Relaxed structures from a DFT study of the reaction Sc-O + H2O → Sc-OH + H-O of one molecule with one Sc-O bond in amorphous Sc2O3

They can include metastable forms, forms that only their symmetry keeps from distorting, and reference structures, such as a clean host or a free molecule. Many lattices were held, and may come from another functional. Learned potentials proposed many of the starting structures, and made any amorphous part.

A cell of the film with the gas or its products, at a minimum along the reaction's path (2 H, 64 O and 42 Sc atoms), relaxed in r2SCAN+rVV10:
108
Lattice="10.5868 -0.1743 -0.2127 -0.1764 10.6296 -0.2888 -0.2137 -0.2907 10.9899" pbc="T T T"
O 7.756 8.024 -0.155
O 2.241 1.591 -0.052
Sc 1.29 5.826 0.095
Sc 6.821 6.01 0.184
Sc 5.523 10.491 0.22
H 9.565 1.259 0.294
O 2.348 4.128 0.554
O 7.652 4.069 0.603
Sc 3.98 7.617 0.636
Sc 2.427 10.549 0.849
O 10.341 4.62 0.904
O 9.054 0.562 0.951
O 4.86 3.415 1.034
O 6.806 1.419 1.206
H 9.625 -0.199 1.306
Sc 0.934 2.867 1.439
O 9.669 9.116 1.471
O 5.181 6.19 1.585
O 2.48 6.442 1.629
O 5.869 9.079 1.718
Sc 7.836 8.453 1.839
O 4.332 0.732 2.013
O 7.839 6.412 2.065
Sc 8.723 4.476 2.212
Sc 3.616 4.734 2.176
O 3.049 8.912 2.198
O 1.465 0.892 2.582
Sc 5.559 2.282 2.573
O 9.893 2.751 2.645
Sc 8.379 1.476 2.72
O 1.886 3.686 3.108
Sc 4.49 9.945 3.204
O 7.317 3.173 3.253
Sc 0.156 10.094 3.293
Sc 5.921 6.87 3.397
O 0.502 8.199 3.389
Sc 2.281 7.337 3.465
O 4.412 3.401 3.663
O 9.13 0.135 3.958
Sc 2.643 2.028 4.012
O 3.999 6.069 3.969
Sc 9.68 6.909 3.958
O 7.732 8.125 3.989
O 9.152 4.96 4.127
O 6.147 0.683 4.319
Sc 0.348 3.967 4.504
O 0.999 5.96 4.455
O 5.166 8.514 4.463
O 3.5 0.314 4.892
O 6.441 5.69 4.955
Sc 7.646 3.913 5.11
Sc 6.927 9.721 5.143
O 1.067 2.076 5.204
Sc 4.538 4.626 5.343
O 2.546 8.034 5.464
O 0.399 9.989 5.456
O 9.079 2.636 5.639
Sc 10.028 0.874 5.723
O 3.449 2.998 5.803
O 9.532 7.276 5.838
Sc 4.971 1.547 5.972
Sc 4.467 7.613 6.237
Sc 2.271 9.94 6.19
O 6.037 3.355 6.319
Sc 7.59 6.801 6.315
Sc 1.509 6.359 6.357
O 8.486 10.284 6.42
O 0.834 4.38 6.581
O 6.388 8.381 6.697
O 3.455 5.831 6.79
O 8.414 4.905 6.98
Sc 9.974 8.867 7.07
O 6.09 0.415 7.182
Sc 2.146 2.709 7.214
Sc 9.9 3.433 7.329
O 3.406 0.978 7.468
O 5.884 6.095 7.669
O 3.641 8.77 7.711
O 0.262 1.829 7.856
O 0.699 7.334 7.94
O 1.169 9.904 7.969
Sc 6.759 4.266 8.14
O 8.467 7.693 8.166
Sc 7.778 0.342 8.448
Sc 4.696 -0.127 8.589
Sc 9.615 6.108 8.591
O 2.879 3.739 8.74
Sc 4.028 5.513 8.826
Sc 6.554 7.792 8.942
O 9.26 10.039 8.914
O 7.677 2.411 9.022
Sc 2.002 8.419 9.181
O -0.119 4.502 9.292
O 6.281 9.814 9.312
Sc 0.566 0.663 9.627
O 5.355 4.097 9.629
O 7.906 5.271 9.553
O 2.612 6.558 9.977
O 4.782 1.171 10.113
O 5.186 6.819 10.102
Sc 9.058 3.585 10.309
Sc 3.348 2.722 10.412
Sc 9.457 8.55 10.427
O -0.237 6.986 10.496
O 3.566 9.22 10.531
O 0.826 9.491 10.548
O 10.057 1.846 10.617
Sc 6.193 2.513 10.689

A cell of the film with the gas or its products, at a minimum along the reaction's path (2 H, 64 O and 42 Sc atoms), relaxed in r2SCAN+rVV10:
108
Lattice="10.5868 -0.1743 -0.2127 -0.1764 10.6296 -0.2888 -0.2137 -0.2907 10.9899" pbc="T T T"
O 7.672 7.942 -0.204
Sc 1.254 5.86 0.002
O 2.188 1.585 0.072
Sc 6.733 5.955 0.124
Sc 5.549 10.42 0.204
O 2.338 4.166 0.491
O 7.616 4.047 0.585
Sc 3.943 7.575 0.611
O 10.276 4.704 0.84
Sc 2.495 10.472 0.791
O 4.865 3.316 1.041
H 10.179 0.226 1.08
O 7.032 1.263 1.156
Sc 0.76 3.063 1.315
O 9.27 9.439 1.309
O 5.103 6.113 1.528
O 10.374 0.995 1.645
O 2.426 6.413 1.589
O 5.769 8.956 1.675
Sc 7.708 8.404 1.782
O 4.436 0.648 1.944
O 7.708 6.379 2.042
Sc 3.583 4.676 2.15
O 3.067 8.835 2.146
Sc 8.655 4.535 2.201
H 1.037 0.965 2.438
Sc 8.567 1.49 2.598
Sc 5.634 2.195 2.58
O 9.895 2.999 2.716
O 1.801 0.489 2.924
O 1.891 3.602 3.062
O 0.301 8.155 3.096
O 7.362 3.095 3.219
Sc 4.425 9.916 3.221
Sc 5.834 6.838 3.335
Sc -0.09 10.028 3.256
Sc 2.17 7.336 3.369
O 4.463 3.326 3.66
O 3.926 6.027 3.914
O 7.737 8.149 3.936
O 8.989 0.207 4.047
Sc 9.604 6.919 3.969
Sc 2.688 2.064 4.099
O 9.062 5.02 4.145
O 6.085 0.65 4.327
O 0.927 6.003 4.418
O 5.157 8.482 4.418
Sc 0.323 3.997 4.502
O 6.391 5.672 4.899
O 3.531 0.308 4.968
Sc 7.63 3.88 5.082
Sc 6.95 9.744 5.084
O 1.056 2.094 5.213
Sc 4.528 4.626 5.316
O 2.492 8.06 5.365
O 0.315 9.947 5.381
O 9.107 2.676 5.629
Sc 10.022 0.899 5.747
O 3.445 3.011 5.827
O 9.456 7.293 5.849
Sc 4.967 1.528 5.986
Sc 4.417 7.642 6.188
Sc 2.202 9.946 6.175
O 6.027 3.347 6.297
Sc 1.496 6.382 6.32
Sc 7.515 6.776 6.27
O 0.837 4.414 6.57
O 8.636 -0.314 6.74
O 6.353 8.369 6.651
O 3.428 5.851 6.75
O 8.376 4.906 6.959
Sc 9.908 8.882 7.055
O 6.043 0.404 7.205
Sc 2.127 2.702 7.234
Sc 9.907 3.465 7.321
O 3.344 0.977 7.509
O 5.843 6.076 7.622
O 3.544 8.781 7.646
O 0.249 1.85 7.848
O 0.664 7.351 7.881
O 1.069 9.927 7.964
Sc 6.721 4.246 8.109
O 8.434 7.756 8.179
Sc 7.72 0.352 8.457
Sc 9.569 6.144 8.527
Sc 4.638 -0.157 8.593
O 2.873 3.714 8.753
Sc 3.982 5.493 8.799
Sc 6.506 7.749 8.902
O 7.6 2.421 8.991
O 9.171 10.106 9.018
Sc 1.907 8.425 9.161
O -0.135 4.586 9.25
O 6.235 9.764 9.286
O 7.85 5.294 9.499
O 5.345 4.092 9.646
Sc 0.48 0.718 9.695
O 2.56 6.566 9.917
O 4.774 1.128 10.132
O 5.116 6.791 10.052
Sc 8.993 3.64 10.247
O 10.059 2.021 10.437
Sc 3.32 2.674 10.437
O -0.264 7.031 10.437
Sc 9.337 8.545 10.384
O 3.542 9.201 10.468
O 0.775 9.494 10.588
Sc 6.191 2.474 10.666

A cell of the film after the reaction (2 H, 64 O and 42 Sc atoms), relaxed in r2SCAN+rVV10:
108
Lattice="10.5868 -0.1743 -0.2127 -0.1764 10.6296 -0.2888 -0.2137 -0.2907 10.9899" pbc="T T T"
O 0.856 9.897 -0.285
O 7.72 7.887 -0.217
O 2.188 1.611 0.033
Sc 1.253 5.842 0.02
Sc 6.74 5.939 0.126
Sc 5.449 10.453 0.177
O 2.35 4.173 0.499
O 7.611 4.031 0.575
Sc 3.933 7.593 0.616
O 10.278 4.714 0.829
Sc 2.399 10.542 0.887
O 4.873 3.312 1.047
O 6.978 1.254 1.099
H 0.03 0.517 1.17
Sc 0.813 3.023 1.349
O 8.998 9.744 1.273
O 5.111 6.112 1.527
O 2.424 6.412 1.59
O 5.719 8.957 1.612
Sc 7.647 8.433 1.748
O 4.389 0.673 1.978
O 0.167 1.066 1.955
O 7.731 6.369 2.054
Sc 8.655 4.485 2.193
Sc 3.61 4.682 2.156
O 3.079 8.811 2.167
Sc 8.707 1.356 2.33
Sc 5.682 2.181 2.591
O 9.92 2.95 2.652
O 0.196 8.177 2.967
O 1.914 3.614 3.083
O 1.934 0.261 3.224
O 7.428 3.004 3.186
Sc 4.484 9.885 3.198
Sc -0.136 10.093 3.172
Sc 5.839 6.807 3.333
Sc 2.099 7.351 3.339
O 4.498 3.325 3.667
O 7.702 8.229 3.837
O 3.928 6.011 3.918
Sc 9.521 6.927 3.883
H 2.472 -0.141 3.951
O 9.036 0.337 3.995
Sc 2.7 2.11 4.117
O 9.056 4.993 4.12
O 6.069 0.621 4.351
O 0.871 6.028 4.391
O 5.167 8.453 4.403
Sc 0.291 3.989 4.493
O 6.415 5.642 4.884
O 3.555 0.23 5.038
Sc 7.635 3.823 5.037
Sc 6.925 9.709 5.095
O 1.078 2.117 5.235
Sc 4.549 4.622 5.325
O 2.466 8.056 5.328
O 0.3 9.958 5.401
O 9.16 2.723 5.625
Sc 10.013 0.913 5.716
O 3.473 2.988 5.836
O 9.34 7.366 5.754
Sc 4.972 1.5 5.993
Sc 4.38 7.651 6.164
O 6.054 3.316 6.296
Sc 1.498 6.38 6.285
Sc 7.497 6.728 6.304
Sc 2.161 9.901 6.261
O 0.859 4.422 6.552
O 6.332 8.347 6.649
O 8.598 -0.278 6.716
O 3.434 5.85 6.734
O 8.392 4.911 6.978
Sc 9.849 8.877 7.013
O 5.987 0.374 7.234
Sc 2.123 2.697 7.23
Sc 9.929 3.502 7.313
O 3.275 0.958 7.544
O 5.846 6.041 7.635
O 3.509 8.759 7.624
O 0.596 7.322 7.806
O 0.239 1.872 7.877
O 1.002 9.873 8.039
Sc 6.73 4.22 8.11
O 8.408 7.734 8.157
Sc 7.665 0.348 8.448
Sc 4.562 -0.19 8.606
Sc 9.552 6.152 8.578
O 2.869 3.731 8.741
Sc 3.981 5.505 8.79
Sc 6.483 7.746 8.898
O 7.592 2.402 8.99
O 9.118 10.108 8.989
O -0.13 4.584 9.289
Sc 1.676 8.345 9.305
O 6.177 9.735 9.301
O 7.868 5.263 9.515
O 5.339 4.093 9.642
Sc 0.446 0.742 9.684
O 2.555 6.549 9.919
O 4.745 1.13 10.119
O 5.117 6.803 10.061
Sc 9 3.599 10.261
Sc 3.326 2.695 10.421
O -0.117 7.188 10.357
Sc 9.273 8.648 10.404
O 3.398 9.222 10.514
O 9.962 1.92 10.581
Sc 6.173 2.466 10.664

A cell of the film after the gas was taken out (63 O and 42 Sc atoms), relaxed in r2SCAN+rVV10:
105
Lattice="10.5868 -0.1743 -0.2127 -0.1764 10.6296 -0.2888 -0.2137 -0.2907 10.9899" pbc="T T T"
O 2.226 1.652 -0.067
O 7.818 8 -0.134
O 10.124 1.982 -0.014
Sc 1.329 5.831 0.1
Sc 6.901 6.003 0.238
Sc 5.506 10.433 0.195
O 7.702 4.027 0.633
O 2.461 4.161 0.575
Sc 4.016 7.606 0.634
O 10.401 4.624 0.89
Sc 2.63 -0.034 1.129
O 7.029 1.221 1.119
O 4.965 3.306 1.088
O 9.234 9.924 1.313
Sc 1.03 2.897 1.45
O 5.233 6.134 1.598
O 2.541 6.449 1.633
O 5.777 8.945 1.672
Sc 7.783 8.568 1.825
O 4.431 0.678 1.978
O 7.938 6.436 2.104
Sc 8.813 1.335 2.194
Sc 8.794 4.433 2.228
Sc 3.725 4.7 2.214
O 2.944 8.96 2.203
O 1.51 0.938 2.594
Sc 5.76 2.152 2.648
O 10.067 2.806 2.663
O 0.207 8.205 3
O 7.533 2.967 3.189
O 1.998 3.734 3.162
Sc 4.417 9.926 3.228
Sc 0.103 10.156 3.229
Sc 5.918 6.88 3.39
Sc 2.117 7.37 3.377
O 4.583 3.322 3.7
O 9.225 0.381 3.908
Sc 9.525 6.919 3.871
O 7.676 8.269 3.877
O 4.001 6.057 3.979
Sc 2.67 2.051 4.059
O 9.147 4.932 4.143
O 6.053 0.63 4.381
O 0.903 6.062 4.419
Sc 0.388 3.994 4.513
O 5.137 8.506 4.458
O 3.454 0.308 4.916
O 6.495 5.651 4.906
Sc 7.666 3.803 5.043
Sc 6.841 9.7 5.191
O 1.099 2.103 5.265
Sc 4.586 4.626 5.355
O 2.478 8.066 5.371
O 0.359 9.974 5.361
Sc 10.01 0.898 5.71
O 9.12 2.672 5.718
O 9.382 7.363 5.746
O 3.47 3.023 5.829
Sc 4.953 1.539 5.988
Sc 4.38 7.64 6.193
Sc 2.191 9.951 6.203
O 6.078 3.318 6.328
Sc 1.496 6.387 6.329
Sc 7.558 6.706 6.371
O 0.879 4.42 6.57
O 8.63 -0.327 6.708
O 6.325 8.314 6.708
O 3.451 5.867 6.783
O 8.433 4.906 7.035
Sc 9.886 8.838 7.053
O 6.034 0.366 7.201
Sc 2.15 2.704 7.24
Sc 9.946 3.5 7.343
O 3.363 0.969 7.492
O 5.897 6.005 7.701
O 3.514 8.773 7.67
O 0.624 7.314 7.893
O 0.257 1.882 7.954
O 1.045 9.907 7.987
Sc 6.788 4.197 8.163
O 8.445 7.662 8.155
Sc 7.72 0.33 8.448
Sc 4.628 -0.174 8.606
Sc 9.587 6.12 8.731
O 2.895 3.749 8.752
Sc 4.051 5.492 8.824
O 7.704 2.369 9.043
Sc 6.557 7.75 8.95
O 9.165 10.049 8.984
Sc 1.885 8.396 9.207
O 6.231 9.742 9.293
O -0.092 4.506 9.365
O 5.355 4.013 9.639
O 7.925 5.223 9.61
Sc 0.466 0.711 9.717
O 2.63 6.563 9.959
O 4.806 1.13 10.13
O 5.221 6.776 10.133
Sc 3.417 2.733 10.414
Sc 9.11 3.469 10.354
O -0.147 7.103 10.532
Sc 9.448 8.696 10.505
O 3.53 9.204 10.504
O 0.8 9.566 10.6
Sc 6.231 2.469 10.723
